Relaxed surfaces of Sr3Hf2O7 (Cmc21)

Miller indices refer to the conventional cell with roughly a = 20.9 Å, b = 5.8 Å, c = 5.8 Å. A slab's termination, or an adsorbate's site, needn't be the most stable one. Unless it was free, the lattice is the bulk crystal's, which may come from another functional.

A (100) slab with F added as an adsorbate (FHf4O14Sr6, net moment 1 μB), relaxed in r2SCAN with the first 14 atoms held:
25
Lattice="5.7787 0 0 0 5.7947 0 0 0 23.6192" pbc="T T F"
O 3.046 1.798 6.476
O 0.157 3.996 6.476
Sr 5.58 1.575 6.628
Sr 2.691 4.22 6.628
O 1.173 0.273 8.263
O 4.062 5.522 8.263
Hf 2.876 1.434 8.478
Hf 5.765 4.361 8.478
O 4.598 2.64 8.739
O 1.709 3.154 8.739
O 2.814 1.1 10.56
Sr 0.155 1.455 10.56
Sr 3.045 4.34 10.56
O 5.703 4.694 10.56
O 4.544 2.697 12.292
O 1.654 3.122 12.352
Hf 0.001 4.336 12.555
Hf 2.878 1.447 12.684
O 1.199 0.22 12.911
O 4.134 5.547 12.915
O 3.075 1.883 14.607
O 0.35 3.743 14.601
Sr 5.475 1.292 14.708
Sr 2.852 4.292 14.691
F 4.62 5.264 15.942
